Relaxed structures: P42/mnm GeO2(100) on P-4m2 HgCdTe2(100) [zincblende (110)]

7 cells of GeO2(100) on 3 of HgCdTe2(100), with [010] along [010]; the film is strained by +4.8% and −2.3% in the plane and −1.1% along its normal. The learned potential PET-MAD placed the film on the substrate, for up to three pairs of terminations. DFT then relaxed up to 6 Å on each side of the interface, with the rest of the substrate held and the rest of the film rigid, and the same atoms of each slab alone.

The interface (15 Cd, 56 Ge, 15 Hg, 112 O and 30 Te atoms), relaxed in r2SCAN+rVV10:
228
Lattice="4.6089 0 0 0 19.6655 0 0 0 53.76" pbc="T T F"
Te 2.302 4.779 6.675
Te 2.302 11.334 6.675
Te 2.302 17.889 6.675
Hg 4.608 6.106 7.473
Hg 4.608 12.661 7.473
Hg 4.608 19.216 7.473
Cd 2.307 3.359 9.115
Cd 2.307 9.914 9.115
Cd 2.307 16.469 9.115
Te 0.002 1.704 9.217
Te 0.002 8.259 9.217
Te 0.002 14.814 9.217
Hg 0 0 11.497
Te 2.304 4.909 11.497
Hg 0 6.555 11.497
Te 2.304 11.464 11.497
Hg 0 13.11 11.497
Te 2.304 18.02 11.497
Te 0 1.646 13.802
Cd 2.304 3.278 13.802
Te 0 8.201 13.802
Cd 2.304 9.833 13.802
Te 0 14.756 13.802
Cd 2.304 16.388 13.802
Hg 0 0 16.106
Te 2.304 4.909 16.106
Hg 0 6.555 16.106
Te 2.304 11.464 16.106
Hg 0 13.11 16.106
Te 2.304 18.02 16.106
Te 0 1.646 18.41
Cd 2.304 3.278 18.41
Te 0 8.201 18.41
Cd 2.304 9.833 18.41
Te 0 14.756 18.41
Cd 2.304 16.388 18.41
Hg 0 0 20.715
Te 2.304 4.909 20.715
Hg 0 6.555 20.715
Te 2.304 11.464 20.715
Hg 0 13.11 20.715
Te 2.304 18.02 20.715
Te 0 1.646 23.019
Cd 2.304 3.278 23.019
Te 0 8.201 23.019
Cd 2.304 9.833 23.019
Te 0 14.756 23.019
Cd 2.304 16.388 23.019
Te 2.226 4.928 25.283
Hg 4.517 6.559 25.317
Te 2.25 11.449 25.348
Te 2.229 18.115 25.267
Hg 4.515 0.079 25.392
Hg 4.545 13.136 25.369
Cd 2.254 9.367 27.214
Cd 2.296 16.137 27.207
Cd 2.257 2.998 27.266
Te 4.602 14.69 27.689
Te 4.564 1.562 27.776
Te 4.557 7.925 27.752
O 2.315 3.272 29.747
O 2.329 6.024 29.748
O 2.394 11.652 29.738
O 2.399 17.247 29.714
O 2.254 0.378 29.793
O 2.25 8.917 29.82
O 2.239 14.469 29.859
Ge 2.909 1.811 30.675
Ge 2.897 7.457 30.677
Ge 2.866 13.06 30.749
Ge 2.863 18.668 30.747
Ge 2.872 4.654 30.773
Ge 2.878 10.28 30.799
Ge 2.88 15.864 30.778
O 3.944 0.405 31.509
O 3.941 3.238 31.5
O 3.944 6.047 31.52
O 3.95 8.869 31.51
O 3.945 14.464 31.538
O 3.933 11.67 31.574
O 3.92 17.272 31.555
O 1.561 1.834 32.013
O 1.545 4.639 32.047
O 1.559 7.449 32.02
O 1.539 18.659 32.037
O 1.539 10.276 32.059
O 1.54 13.051 32.052
O 1.54 15.89 32.053
Ge 0.651 0.428 32.863
Ge 0.646 3.227 32.877
Ge 0.647 6.05 32.881
Ge 0.652 8.845 32.878
Ge 0.639 11.665 32.923
Ge 0.65 14.47 32.892
Ge 0.636 17.281 32.913
O 4.418 1.825 33.758
O 4.42 4.638 33.767
O 4.421 7.452 33.77
O 4.416 10.248 33.782
O 4.418 13.073 33.793
O 4.415 15.87 33.785
O 4.418 18.692 33.775
O 2.117 0.425 34.166
O 2.121 3.231 34.169
O 2.118 6.047 34.172
O 2.115 8.851 34.174
O 2.111 11.662 34.189
O 2.113 14.471 34.176
O 2.112 17.282 34.186
Ge 2.951 1.829 35.063
Ge 2.951 4.638 35.063
Ge 2.951 7.447 35.063
Ge 2.951 10.257 35.063
Ge 2.951 13.066 35.063
Ge 2.951 15.875 35.063
Ge 2.951 18.685 35.063
O 3.789 0.428 35.955
O 3.789 3.237 35.955
O 3.789 6.046 35.955
O 3.789 8.856 35.955
O 3.789 11.665 35.955
O 3.789 14.475 35.955
O 3.789 17.284 35.955
O 1.485 1.833 36.347
O 1.485 4.643 36.347
O 1.485 7.452 36.347
O 1.485 10.261 36.347
O 1.485 13.071 36.347
O 1.485 15.88 36.347
O 1.485 18.689 36.347
Ge 0.647 0.424 37.238
Ge 0.647 3.233 37.238
Ge 0.647 6.042 37.238
Ge 0.647 8.852 37.238
Ge 0.647 11.661 37.238
Ge 0.647 14.47 37.238
Ge 0.647 17.28 37.238
O 4.419 1.825 38.13
O 4.419 4.634 38.13
O 4.419 7.444 38.13
O 4.419 10.253 38.13
O 4.419 13.062 38.13
O 4.419 15.872 38.13
O 4.419 18.681 38.13
O 2.114 0.421 38.522
O 2.114 3.23 38.522
O 2.114 6.04 38.522
O 2.114 8.849 38.522
O 2.114 11.658 38.522
O 2.114 14.468 38.522
O 2.114 17.277 38.522
Ge 2.951 1.829 39.412
Ge 2.951 4.638 39.412
Ge 2.951 7.447 39.412
Ge 2.951 10.257 39.412
Ge 2.951 13.066 39.412
Ge 2.951 15.875 39.412
Ge 2.951 18.685 39.412
O 3.789 0.428 40.304
O 3.789 3.237 40.304
O 3.789 6.046 40.304
O 3.789 8.856 40.304
O 3.789 11.665 40.304
O 3.789 14.475 40.304
O 3.789 17.284 40.304
O 1.485 1.833 40.696
O 1.485 4.643 40.696
O 1.485 7.452 40.696
O 1.485 10.261 40.696
O 1.485 13.071 40.696
O 1.485 15.88 40.696
O 1.485 18.689 40.696
Ge 0.647 0.424 41.587
Ge 0.647 3.233 41.587
Ge 0.647 6.042 41.587
Ge 0.647 8.852 41.587
Ge 0.647 11.661 41.587
Ge 0.647 14.47 41.587
Ge 0.647 17.28 41.587
O 4.426 1.829 42.482
O 4.426 4.638 42.482
O 4.426 7.448 42.482
O 4.426 10.257 42.482
O 4.426 13.066 42.482
O 4.426 15.876 42.482
O 4.426 18.685 42.482
O 2.123 0.425 42.873
O 2.123 3.234 42.873
O 2.123 6.044 42.873
O 2.123 8.853 42.873
O 2.123 11.663 42.873
O 2.123 14.472 42.873
O 2.123 17.281 42.873
Ge 2.948 1.829 43.764
Ge 2.948 4.638 43.764
Ge 2.948 7.448 43.764
Ge 2.948 10.257 43.764
Ge 2.948 13.066 43.764
Ge 2.948 15.876 43.764
Ge 2.948 18.685 43.764
O 3.849 0.425 44.623
O 3.849 3.234 44.623
O 3.849 6.043 44.623
O 3.849 8.853 44.623
O 3.849 11.662 44.623
O 3.849 14.471 44.623
O 3.849 17.281 44.623
O 1.637 1.83 45.117
O 1.637 4.639 45.117
O 1.637 7.449 45.117
O 1.637 10.258 45.117
O 1.637 13.067 45.117
O 1.637 15.877 45.117
O 1.637 18.686 45.117
Ge 0.57 0.424 45.915
Ge 0.57 3.233 45.915
Ge 0.57 6.043 45.915
Ge 0.57 8.852 45.915
Ge 0.57 11.661 45.915
Ge 0.57 14.47 45.915
Ge 0.57 17.28 45.915
O 0.076 1.829 46.915
O 0.076 4.638 46.915
O 0.076 7.447 46.915
O 0.076 10.257 46.915
O 0.076 13.066 46.915
O 0.076 15.875 46.915
O 0.076 18.685 46.915

The strained slab of P42/mnm GeO2(100) alone (56 Ge and 112 O atoms), relaxed in r2SCAN+rVV10:
168
Lattice="4.6089 0 0 0 19.6655 0 0 0 30.24" pbc="T T F"
O 2.282 0.436 6.55
O 2.281 6.057 6.548
O 2.277 8.864 6.544
O 2.28 11.671 6.547
O 2.282 14.481 6.549
O 2.28 17.291 6.548
O 2.284 3.247 6.551
Ge 2.778 1.841 7.544
Ge 2.778 4.654 7.543
Ge 2.777 7.463 7.541
Ge 2.776 10.267 7.541
Ge 2.778 13.075 7.542
Ge 2.777 15.887 7.542
Ge 2.777 18.696 7.543
O 3.847 0.434 8.34
O 3.847 3.248 8.339
O 3.848 6.059 8.34
O 3.849 8.866 8.342
O 3.849 11.67 8.339
O 3.847 14.481 8.338
O 3.847 17.292 8.341
O 1.449 1.841 8.832
O 1.448 4.65 8.831
O 1.448 7.46 8.83
O 1.447 10.269 8.828
O 1.447 13.077 8.828
O 1.448 15.886 8.83
O 1.447 18.695 8.83
Ge 0.55 0.436 9.687
Ge 0.55 3.246 9.687
Ge 0.55 6.056 9.687
Ge 0.551 8.865 9.688
Ge 0.55 11.673 9.687
Ge 0.55 14.481 9.686
Ge 0.55 17.291 9.687
O 4.334 1.84 10.582
O 4.334 4.651 10.582
O 4.333 7.46 10.582
O 4.332 10.269 10.581
O 4.333 13.077 10.581
O 4.334 15.886 10.581
O 4.333 18.696 10.58
O 2.033 0.435 10.966
O 2.032 3.245 10.965
O 2.032 6.053 10.966
O 2.034 8.863 10.965
O 2.033 11.672 10.965
O 2.033 14.482 10.964
O 2.033 17.292 10.965
Ge 2.865 1.839 11.858
Ge 2.865 4.648 11.858
Ge 2.865 7.458 11.858
Ge 2.865 10.267 11.858
Ge 2.865 13.076 11.858
Ge 2.865 15.886 11.858
Ge 2.865 18.695 11.858
O 3.703 0.438 12.749
O 3.703 3.248 12.749
O 3.703 6.057 12.749
O 3.703 8.866 12.749
O 3.703 11.676 12.749
O 3.703 14.485 12.749
O 3.703 17.294 12.749
O 1.399 1.844 13.142
O 1.399 4.653 13.142
O 1.399 7.462 13.142
O 1.399 10.272 13.142
O 1.399 13.081 13.142
O 1.399 15.89 13.142
O 1.399 18.7 13.142
Ge 0.561 0.434 14.033
Ge 0.561 3.243 14.033
Ge 0.561 6.053 14.033
Ge 0.561 8.862 14.033
Ge 0.561 11.671 14.033
Ge 0.561 14.481 14.033
Ge 0.561 17.29 14.033
O 4.332 1.835 14.924
O 4.332 4.644 14.924
O 4.332 7.454 14.924
O 4.332 10.263 14.924
O 4.332 13.073 14.924
O 4.332 15.882 14.924
O 4.332 18.691 14.924
O 2.028 0.431 15.316
O 2.028 3.241 15.316
O 2.028 6.05 15.316
O 2.028 8.859 15.316
O 2.028 11.669 15.316
O 2.028 14.478 15.316
O 2.028 17.287 15.316
Ge 2.865 1.839 16.207
Ge 2.865 4.648 16.207
Ge 2.865 7.458 16.207
Ge 2.865 10.267 16.207
Ge 2.865 13.076 16.207
Ge 2.865 15.886 16.207
Ge 2.865 18.695 16.207
O 3.703 0.438 17.098
O 3.703 3.248 17.098
O 3.703 6.057 17.098
O 3.703 8.866 17.098
O 3.703 11.676 17.098
O 3.703 14.485 17.098
O 3.703 17.294 17.098
O 1.399 1.844 17.491
O 1.399 4.653 17.491
O 1.399 7.462 17.491
O 1.399 10.272 17.491
O 1.399 13.081 17.491
O 1.399 15.89 17.491
O 1.399 18.7 17.491
Ge 0.561 0.434 18.382
Ge 0.561 3.243 18.382
Ge 0.561 6.053 18.382
Ge 0.561 8.862 18.382
Ge 0.561 11.671 18.382
Ge 0.561 14.481 18.382
Ge 0.561 17.29 18.382
O 4.34 1.839 19.277
O 4.34 4.649 19.277
O 4.34 7.458 19.277
O 4.34 10.267 19.277
O 4.34 13.077 19.277
O 4.34 15.886 19.277
O 4.34 18.695 19.277
O 2.037 0.435 19.668
O 2.037 3.245 19.668
O 2.037 6.054 19.668
O 2.037 8.864 19.668
O 2.037 11.673 19.668
O 2.037 14.482 19.668
O 2.037 17.292 19.668
Ge 2.862 1.839 20.558
Ge 2.862 4.649 20.558
Ge 2.862 7.458 20.558
Ge 2.862 10.267 20.558
Ge 2.862 13.077 20.558
Ge 2.862 15.886 20.558
Ge 2.862 18.695 20.558
O 3.763 0.435 21.418
O 3.763 3.244 21.418
O 3.763 6.054 21.418
O 3.763 8.863 21.418
O 3.763 11.672 21.418
O 3.763 14.482 21.418
O 3.763 17.291 21.418
O 1.551 1.84 21.912
O 1.551 4.65 21.912
O 1.551 7.459 21.912
O 1.551 10.268 21.912
O 1.551 13.078 21.912
O 1.551 15.887 21.912
O 1.551 18.697 21.912
Ge 0.484 0.434 22.71
Ge 0.484 3.244 22.71
Ge 0.484 6.053 22.71
Ge 0.484 8.862 22.71
Ge 0.484 11.672 22.71
Ge 0.484 14.481 22.71
Ge 0.484 17.29 22.71
O 4.599 1.839 23.709
O 4.599 4.648 23.709
O 4.599 7.458 23.709
O 4.599 10.267 23.709
O 4.599 13.076 23.709
O 4.599 15.886 23.709
O 4.599 18.695 23.709

The interface (15 Cd, 56 Ge, 15 Hg, 112 O and 30 Te atoms), relaxed in r2SCAN+rVV10:
228
Lattice="4.6089 0 0 0 19.6655 0 0 0 53.76" pbc="T T F"
Te 0.003 1.51 6.568
Te 0.003 8.066 6.568
Te 0.003 14.621 6.568
Cd 2.307 2.846 7.389
Cd 2.307 9.401 7.389
Cd 2.307 15.956 7.389
Hg 0.003 0.12 8.991
Hg 0.003 6.675 8.991
Hg 0.003 13.23 8.991
Te 2.305 4.975 9.16
Te 2.305 11.53 9.16
Te 2.305 18.086 9.16
Te 0 1.646 11.414
Cd 2.304 3.278 11.414
Te 0 8.201 11.414
Cd 2.304 9.833 11.414
Te 0 14.756 11.414
Cd 2.304 16.388 11.414
Hg 0 0 13.718
Te 2.304 4.909 13.718
Hg 0 6.555 13.718
Te 2.304 11.464 13.718
Hg 0 13.11 13.718
Te 2.304 18.02 13.718
Te 0 1.646 16.023
Cd 2.304 3.278 16.023
Te 0 8.201 16.023
Cd 2.304 9.833 16.023
Te 0 14.756 16.023
Cd 2.304 16.388 16.023
Hg 0 0 18.327
Te 2.304 4.909 18.327
Hg 0 6.555 18.327
Te 2.304 11.464 18.327
Hg 0 13.11 18.327
Te 2.304 18.02 18.327
Te 0 1.646 20.631
Cd 2.304 3.278 20.631
Te 0 8.201 20.631
Cd 2.304 9.833 20.631
Te 0 14.756 20.631
Cd 2.304 16.388 20.631
Hg 0 0 22.936
Te 2.304 4.909 22.936
Hg 0 6.555 22.936
Te 2.304 11.464 22.936
Hg 0 13.11 22.936
Te 2.304 18.02 22.936
Te 4.562 1.726 25.189
Te 4.567 8.233 25.205
Te 4.564 14.785 25.225
Cd 2.254 3.359 25.334
Cd 2.26 9.865 25.296
Cd 2.258 16.437 25.313
Hg 4.571 19.244 26.934
Hg 4.579 6.115 27.001
Hg 4.572 12.623 26.967
Te 2.264 11.293 27.709
Te 2.263 17.935 27.686
Te 2.273 4.799 27.752
O 4.599 0.993 29.942
O 4.532 3.799 29.978
O 4.566 6.634 29.952
O 4.564 9.43 29.954
O 4.522 12.269 29.999
O 4.601 15.052 29.951
O 4.509 17.86 30.016
Ge 0.486 5.213 30.933
Ge 0.483 10.841 30.932
Ge 0.468 2.404 30.954
Ge 0.472 8.034 30.959
Ge 0.477 13.659 30.977
Ge 0.474 16.456 30.961
Ge 0.472 19.263 30.97
O 1.545 3.807 31.734
O 1.541 6.626 31.74
O 1.54 9.433 31.747
O 1.551 12.25 31.736
O 1.545 17.864 31.748
O 1.532 1.003 31.761
O 1.535 15.055 31.77
O 3.75 2.398 32.245
O 3.764 5.224 32.238
O 3.754 8.033 32.246
O 3.759 10.835 32.238
O 3.755 13.656 32.257
O 3.757 16.455 32.258
O 3.751 19.276 32.258
Ge 2.851 1.008 33.118
Ge 2.858 3.818 33.088
Ge 2.859 6.623 33.098
Ge 2.856 9.436 33.1
Ge 2.859 12.24 33.097
Ge 2.856 15.056 33.115
Ge 2.855 17.862 33.103
O 2.026 2.421 33.992
O 2.026 5.219 33.984
O 2.031 8.028 33.992
O 2.025 10.841 33.988
O 2.025 13.647 33.993
O 2.024 16.457 33.997
O 2.024 19.264 33.997
O 4.331 1.006 34.394
O 4.329 3.818 34.381
O 4.335 6.623 34.386
O 4.333 9.435 34.381
O 4.331 12.243 34.384
O 4.331 15.052 34.391
O 4.328 17.863 34.385
Ge 0.558 2.41 35.275
Ge 0.558 5.219 35.275
Ge 0.558 8.029 35.275
Ge 0.558 10.838 35.275
Ge 0.558 13.648 35.275
Ge 0.558 16.457 35.275
Ge 0.558 19.266 35.275
O 1.396 1.009 36.166
O 1.396 3.819 36.166
O 1.396 6.628 36.166
O 1.396 9.437 36.166
O 1.396 12.247 36.166
O 1.396 15.056 36.166
O 1.396 17.866 36.166
O 3.7 2.415 36.558
O 3.7 5.224 36.558
O 3.7 8.034 36.558
O 3.7 10.843 36.558
O 3.7 13.652 36.558
O 3.7 16.462 36.558
O 3.7 19.271 36.558
Ge 2.863 1.005 37.449
Ge 2.863 3.814 37.449
Ge 2.863 6.624 37.449
Ge 2.863 9.433 37.449
Ge 2.863 12.243 37.449
Ge 2.863 15.052 37.449
Ge 2.863 17.861 37.449
O 2.025 2.406 38.341
O 2.025 5.216 38.341
O 2.025 8.025 38.341
O 2.025 10.834 38.341
O 2.025 13.644 38.341
O 2.025 16.453 38.341
O 2.025 19.262 38.341
O 4.33 1.002 38.733
O 4.33 3.812 38.733
O 4.33 6.621 38.733
O 4.33 9.431 38.733
O 4.33 12.24 38.733
O 4.33 15.049 38.733
O 4.33 17.859 38.733
Ge 0.558 2.41 39.623
Ge 0.558 5.219 39.623
Ge 0.558 8.029 39.623
Ge 0.558 10.838 39.623
Ge 0.558 13.648 39.623
Ge 0.558 16.457 39.623
Ge 0.558 19.266 39.623
O 1.396 1.009 40.515
O 1.396 3.819 40.515
O 1.396 6.628 40.515
O 1.396 9.437 40.515
O 1.396 12.247 40.515
O 1.396 15.056 40.515
O 1.396 17.866 40.515
O 3.7 2.415 40.907
O 3.7 5.224 40.907
O 3.7 8.034 40.907
O 3.7 10.843 40.907
O 3.7 13.652 40.907
O 3.7 16.462 40.907
O 3.7 19.271 40.907
Ge 2.863 1.005 41.798
Ge 2.863 3.814 41.798
Ge 2.863 6.624 41.798
Ge 2.863 9.433 41.798
Ge 2.863 12.243 41.798
Ge 2.863 15.052 41.798
Ge 2.863 17.861 41.798
O 2.033 2.41 42.693
O 2.033 5.22 42.693
O 2.033 8.029 42.693
O 2.033 10.838 42.693
O 2.033 13.648 42.693
O 2.033 16.457 42.693
O 2.033 19.267 42.693
O 4.339 1.007 43.085
O 4.339 3.816 43.085
O 4.339 6.625 43.085
O 4.339 9.435 43.085
O 4.339 12.244 43.085
O 4.339 15.053 43.085
O 4.339 17.863 43.085
Ge 0.555 2.41 43.975
Ge 0.555 5.22 43.975
Ge 0.555 8.029 43.975
Ge 0.555 10.839 43.975
Ge 0.555 13.648 43.975
Ge 0.555 16.457 43.975
Ge 0.555 19.267 43.975
O 1.456 1.006 44.835
O 1.456 3.816 44.835
O 1.456 6.625 44.835
O 1.456 9.434 44.835
O 1.456 12.244 44.835
O 1.456 15.053 44.835
O 1.456 17.862 44.835
O 3.853 2.412 45.328
O 3.853 5.221 45.328
O 3.853 8.03 45.328
O 3.853 10.84 45.328
O 3.853 13.649 45.328
O 3.853 16.458 45.328
O 3.853 19.268 45.328
Ge 2.786 1.005 46.127
Ge 2.786 3.815 46.127
Ge 2.786 6.624 46.127
Ge 2.786 9.433 46.127
Ge 2.786 12.243 46.127
Ge 2.786 15.052 46.127
Ge 2.786 17.861 46.127
O 2.292 2.41 47.126
O 2.292 5.219 47.126
O 2.292 8.029 47.126
O 2.292 10.838 47.126
O 2.292 13.648 47.126
O 2.292 16.457 47.126
O 2.292 19.266 47.126
